Relaxed structures: P-3m1 Rb2PtC2(10-10) on R3m Sb2TeSe2(0001)

5 cells of Rb2PtC2(10-10) on 9 of Sb2TeSe2(0001), with [1-213] along [10-10]; the film is strained by −0.1% and −4.9% in the plane and +3.2% along its normal. The learned potential PET-MAD placed the film on the substrate, for up to three pairs of terminations. DFT then relaxed up to 6 Å on each side of the interface, with the rest of the substrate held and the rest of the film rigid, and the same atoms of each slab alone.

The interface (50 C, 25 Pt, 50 Rb, 54 Sb, 54 Se and 27 Te atoms), relaxed in r2SCAN+rVV10:
260
Lattice="0 7.1247 0 -18.5106 -3.5624 0 0 0 67.2" pbc="T T F"
Se -18.506 -1.188 7.54
Se -14.392 -1.188 7.54
Se -10.279 -1.188 7.54
Se -16.449 2.375 7.54
Se -12.335 2.375 7.54
Se -8.222 2.375 7.54
Se -4.108 2.375 7.54
Se -6.165 5.937 7.54
Se -2.052 5.937 7.54
Sb -16.452 -0.001 9.035
Sb -12.338 0 9.035
Sb -8.225 -0.001 9.035
Sb -4.111 0 9.035
Sb -18.508 3.562 9.035
Sb -14.395 3.562 9.035
Sb -10.281 3.562 9.035
Sb -6.168 3.562 9.035
Sb -2.054 3.562 9.035
Se -16.448 -2.372 10.866
Se -12.335 -2.373 10.866
Se -18.505 1.19 10.866
Se -14.392 1.19 10.866
Se -10.278 1.19 10.866
Se -6.165 1.19 10.866
Se -2.051 1.19 10.866
Se -8.221 4.752 10.866
Se -4.108 4.752 10.866
Sb -14.397 -1.187 12.715
Sb -10.284 -1.188 12.715
Sb -6.17 -1.187 12.715
Sb -16.454 2.375 12.715
Sb -12.34 2.375 12.715
Sb -8.227 2.375 12.715
Sb -4.114 2.375 12.715
Sb 0 2.375 12.715
Sb -2.057 5.937 12.715
Te -16.454 0 14.484
Te -12.34 0 14.484
Te -8.227 0 14.484
Te -4.114 0 14.484
Te 0 0 14.484
Te -14.397 3.562 14.484
Te -10.284 3.562 14.484
Te -6.17 3.562 14.484
Te -2.057 3.562 14.484
Se -16.454 -2.375 17.472
Se -12.34 -2.375 17.472
Se -14.397 1.188 17.472
Se -10.284 1.187 17.472
Se -6.17 1.187 17.472
Se -2.057 1.188 17.472
Se -8.227 4.75 17.472
Se -4.114 4.75 17.472
Se 0 4.75 17.472
Sb -14.397 -1.187 18.979
Sb -10.284 -1.188 18.979
Sb -6.17 -1.187 18.979
Sb -16.454 2.375 18.979
Sb -12.34 2.375 18.979
Sb -8.227 2.375 18.979
Sb -4.114 2.375 18.979
Sb 0 2.375 18.979
Sb -2.057 5.937 18.979
Se -16.454 0 20.786
Se -12.34 0 20.786
Se -8.227 0 20.786
Se -4.114 0 20.786
Se 0 0 20.786
Se -14.397 3.562 20.786
Se -10.284 3.562 20.786
Se -6.17 3.562 20.786
Se -2.057 3.562 20.786
Sb -16.454 -2.375 22.633
Sb -12.34 -2.375 22.633
Sb -14.397 1.188 22.633
Sb -10.284 1.187 22.633
Sb -6.17 1.187 22.633
Sb -2.057 1.188 22.633
Sb -8.227 4.75 22.633
Sb -4.114 4.75 22.633
Sb 0 4.75 22.633
Te -14.397 -1.187 24.403
Te -10.284 -1.188 24.403
Te -6.17 -1.188 24.403
Te -16.454 2.375 24.403
Te -12.34 2.375 24.403
Te -8.227 2.375 24.403
Te -4.114 2.375 24.403
Te 0 2.375 24.403
Te -2.057 5.937 24.403
Se -16.454 0 27.391
Se -12.34 0 27.391
Se -8.227 0 27.391
Se -4.114 0 27.391
Se 0 0 27.391
Se -14.397 3.562 27.391
Se -10.284 3.562 27.391
Se -6.17 3.562 27.391
Se -2.057 3.562 27.391
Sb -16.454 -2.375 28.898
Sb -12.34 -2.375 28.898
Sb -14.397 1.188 28.898
Sb -10.284 1.187 28.898
Sb -6.17 1.187 28.898
Sb -2.057 1.188 28.898
Sb -8.227 4.75 28.898
Sb -4.114 4.75 28.898
Sb 0 4.75 28.898
Se -18.505 -1.189 30.764
Se -14.394 -1.182 30.753
Se -10.273 -1.189 30.765
Se -16.463 2.371 30.765
Se -12.348 2.381 30.756
Se -8.234 2.372 30.763
Se -4.117 2.383 30.751
Se -6.17 5.937 30.76
Se -2.055 5.938 30.763
Sb -16.447 -0.011 32.539
Sb -12.337 0.012 32.547
Sb -8.224 -0.022 32.542
Sb -10.295 3.546 32.544
Sb -14.398 3.579 32.547
Sb -6.167 3.566 32.539
Sb -2.062 3.559 32.544
Sb -0.009 7.102 32.546
Sb -4.11 0.021 32.552
Te -16.463 -2.393 34.338
Te -12.362 -2.351 34.327
Te -18.508 1.146 34.319
Te -14.379 1.217 34.32
Te -10.274 1.161 34.334
Te -6.157 1.197 34.338
Te -2.066 1.187 34.346
Te -8.238 4.712 34.321
Te -4.118 4.783 34.31
Rb -15.112 -0.616 37.436
Rb -7.673 -0.506 37.433
Rb -4.05 2.872 37.422
Rb -11.409 2.971 37.445
Rb -0.222 6.67 37.426
C -12.149 -1.321 39.118
Pt -18.164 0.029 39.115
Pt -10.76 0.029 39.143
Pt -3.352 0.024 39.144
C -16.771 1.373 39.134
C -15.855 2.246 39.1
C -8.452 2.247 39.111
C -1.044 2.244 39.114
Pt -14.462 3.59 39.136
Pt -7.057 3.591 39.115
C -5.657 4.928 39.128
C -4.742 5.803 39.097
C -13.063 -2.194 39.163
C -9.368 1.375 39.166
C -1.958 1.37 39.174
Rb -17.372 -2.795 40.744
Rb -13.68 0.762 40.733
Rb -6.27 0.762 40.739
Rb -9.962 4.331 40.734
Rb -2.565 4.325 40.718
Rb -17.138 0.956 42.262
Rb -9.732 0.959 42.276
Rb -2.324 0.96 42.278
Rb -13.424 4.524 42.273
Rb -6.022 4.521 42.26
C -17.874 -3.201 43.87
Pt -16.433 -1.896 43.879
C -14.989 -0.588 43.897
C -7.585 -0.588 43.897
C -14.172 0.361 43.87
C -6.767 0.361 43.87
Pt -12.731 1.667 43.879
Pt -5.327 1.667 43.879
C -11.287 2.974 43.897
C -3.883 2.974 43.897
C -10.47 3.924 43.87
C -3.065 3.924 43.87
Pt -9.029 5.229 43.879
Pt -1.625 5.229 43.879
C -0.181 6.536 43.897
Rb -11.924 -1.107 45.513
Rb -15.626 2.455 45.513
Rb -8.222 2.455 45.513
Rb -0.818 2.455 45.513
Rb -4.52 6.018 45.513
Rb -15.38 -0.898 47.035
Rb -7.975 -0.898 47.035
Rb -11.677 2.664 47.035
Rb -4.273 2.664 47.035
Rb -0.571 6.227 47.035
C -13.138 -2.37 48.681
C -12.321 -1.42 48.654
Pt -18.284 -0.114 48.663
Pt -10.88 -0.114 48.663
Pt -3.476 -0.114 48.663
C -16.84 1.193 48.681
C -9.436 1.193 48.681
C -2.032 1.193 48.681
C -16.023 2.143 48.654
C -8.618 2.143 48.654
C -1.214 2.143 48.654
Pt -14.582 3.448 48.663
Pt -7.178 3.448 48.663
C -5.734 4.755 48.681
C -4.916 5.705 48.654
Rb -17.477 -2.888 50.298
Rb -13.775 0.674 50.298
Rb -6.371 0.674 50.298
Rb -10.073 4.237 50.298
Rb -2.669 4.237 50.298
Rb -17.231 0.883 51.819
Rb -9.826 0.883 51.819
Rb -2.422 0.883 51.819
Rb -13.528 4.445 51.819
Rb -6.124 4.446 51.819
C -17.874 -3.201 53.438
Pt -16.433 -1.896 53.448
C -14.172 0.361 53.438
C -6.767 0.361 53.438
Pt -12.731 1.667 53.448
Pt -5.327 1.667 53.448
C -10.47 3.924 53.438
C -3.065 3.924 53.438
Pt -9.029 5.229 53.448
Pt -1.625 5.229 53.448
C -14.989 -0.588 53.466
C -7.585 -0.588 53.466
C -11.287 2.974 53.466
C -3.883 2.974 53.466
C -0.181 6.536 53.466
Rb -12.012 -1.177 55.063
Rb -15.714 2.385 55.063
Rb -8.31 2.385 55.063
Rb -0.906 2.385 55.063
Rb -4.608 5.947 55.063
Rb -15.498 -1.008 56.527
Rb -8.094 -1.008 56.527
Rb -11.796 2.555 56.527
Rb -4.391 2.555 56.527
Rb -0.689 6.117 56.527
C -12.281 -1.499 58.124
C -15.984 2.063 58.124
C -8.579 2.063 58.124
C -1.175 2.063 58.124
C -4.877 5.626 58.124
C -13.189 -2.372 58.166
Pt -18.288 -0.157 58.182
Pt -10.884 -0.157 58.182
Pt -3.479 -0.157 58.182
C -16.892 1.19 58.166
C -9.487 1.19 58.166
C -2.083 1.19 58.166
Pt -14.586 3.405 58.182
Pt -7.182 3.405 58.182
C -5.785 4.752 58.166
Rb -17.804 -3.263 59.677
Rb -14.102 0.299 59.677
Rb -6.697 0.299 59.677
Rb -10.4 3.862 59.677
Rb -2.995 3.862 59.677

The strained slab of P-3m1 Rb2PtC2(10-10) alone (50 C, 25 Pt and 50 Rb atoms), relaxed in r2SCAN+rVV10:
125
Lattice="0 7.1247 0 -18.5106 -3.5624 0 0 0 35.84" pbc="T T F"
Rb -15.114 -0.596 6.886
Rb -7.71 -0.596 6.886
Rb -11.412 2.967 6.886
Rb -4.008 2.967 6.886
Rb -0.306 6.529 6.886
C -13.156 -2.283 8.412
C -12.245 -1.412 8.359
Pt -18.254 -0.066 8.365
Pt -10.85 -0.066 8.365
Pt -3.446 -0.066 8.365
C -16.858 1.279 8.411
C -9.454 1.279 8.411
C -2.05 1.279 8.412
C -15.947 2.15 8.361
C -8.542 2.15 8.361
C -1.138 2.15 8.36
Pt -14.552 3.496 8.366
Pt -7.148 3.496 8.366
C -5.752 4.841 8.412
C -4.84 5.712 8.36
Rb -17.383 -2.814 10.034
Rb -13.681 0.747 10.034
Rb -6.276 0.748 10.034
Rb -9.979 4.31 10.033
Rb -2.575 4.31 10.033
Rb -17.156 0.93 11.519
Rb -9.752 0.93 11.519
Rb -2.348 0.93 11.519
Rb -13.454 4.492 11.519
Rb -6.05 4.492 11.519
C -17.879 -3.214 13.128
Pt -16.439 -1.908 13.137
C -14.177 0.349 13.128
C -6.773 0.349 13.128
Pt -12.736 1.654 13.137
Pt -5.332 1.654 13.137
C -10.475 3.911 13.128
C -3.071 3.911 13.128
Pt -9.034 5.216 13.137
Pt -1.63 5.216 13.137
C -14.995 -0.601 13.155
C -7.591 -0.601 13.155
C -11.293 2.961 13.155
C -3.889 2.961 13.155
C -0.186 6.524 13.155
Rb -11.929 -1.12 14.771
Rb -15.632 2.443 14.771
Rb -8.227 2.443 14.771
Rb -0.823 2.443 14.771
Rb -4.525 6.005 14.771
Rb -15.385 -0.911 16.293
Rb -7.981 -0.911 16.293
Rb -11.683 2.652 16.293
Rb -4.279 2.652 16.293
Rb -0.577 6.214 16.293
C -13.144 -2.382 17.939
C -12.326 -1.433 17.912
Pt -18.29 -0.127 17.922
Pt -10.885 -0.127 17.922
Pt -3.481 -0.127 17.922
C -16.846 1.18 17.939
C -9.442 1.18 17.939
C -2.038 1.18 17.939
C -16.028 2.13 17.912
C -8.624 2.13 17.912
C -1.22 2.13 17.912
Pt -14.588 3.435 17.922
Pt -7.183 3.435 17.922
C -5.74 4.742 17.939
C -4.922 5.692 17.912
Rb -17.483 -2.901 19.556
Rb -13.78 0.662 19.556
Rb -6.376 0.662 19.556
Rb -10.078 4.224 19.556
Rb -2.674 4.224 19.556
Rb -17.236 0.87 21.077
Rb -9.832 0.87 21.077
Rb -2.428 0.87 21.077
Rb -13.534 4.433 21.077
Rb -6.13 4.433 21.077
C -17.879 -3.214 22.696
Pt -16.439 -1.908 22.706
C -14.995 -0.601 22.724
C -7.591 -0.601 22.724
C -14.177 0.349 22.696
C -6.773 0.349 22.696
Pt -12.736 1.654 22.706
Pt -5.332 1.654 22.706
C -11.293 2.961 22.724
C -3.889 2.961 22.724
C -10.475 3.911 22.696
C -3.071 3.911 22.696
Pt -9.034 5.216 22.706
Pt -1.63 5.216 22.706
C -0.186 6.524 22.724
Rb -12.018 -1.19 24.321
Rb -15.72 2.372 24.321
Rb -8.315 2.372 24.321
Rb -0.911 2.372 24.321
Rb -4.613 5.934 24.321
Rb -15.503 -1.02 25.785
Rb -8.099 -1.02 25.785
Rb -11.801 2.542 25.785
Rb -4.397 2.542 25.785
Rb -0.695 6.104 25.785
C -13.195 -2.385 27.424
C -12.287 -1.512 27.382
Pt -18.293 -0.17 27.44
Pt -10.889 -0.17 27.44
Pt -3.485 -0.17 27.44
C -16.897 1.177 27.424
C -9.493 1.177 27.424
C -2.088 1.177 27.424
C -15.989 2.05 27.382
C -8.585 2.05 27.382
C -1.181 2.05 27.382
Pt -14.591 3.393 27.44
Pt -7.187 3.393 27.44
C -5.791 4.74 27.424
C -4.883 5.613 27.382
Rb -17.809 -3.276 28.935
Rb -14.107 0.286 28.935
Rb -6.703 0.286 28.935
Rb -10.405 3.849 28.935
Rb -3.001 3.849 28.935
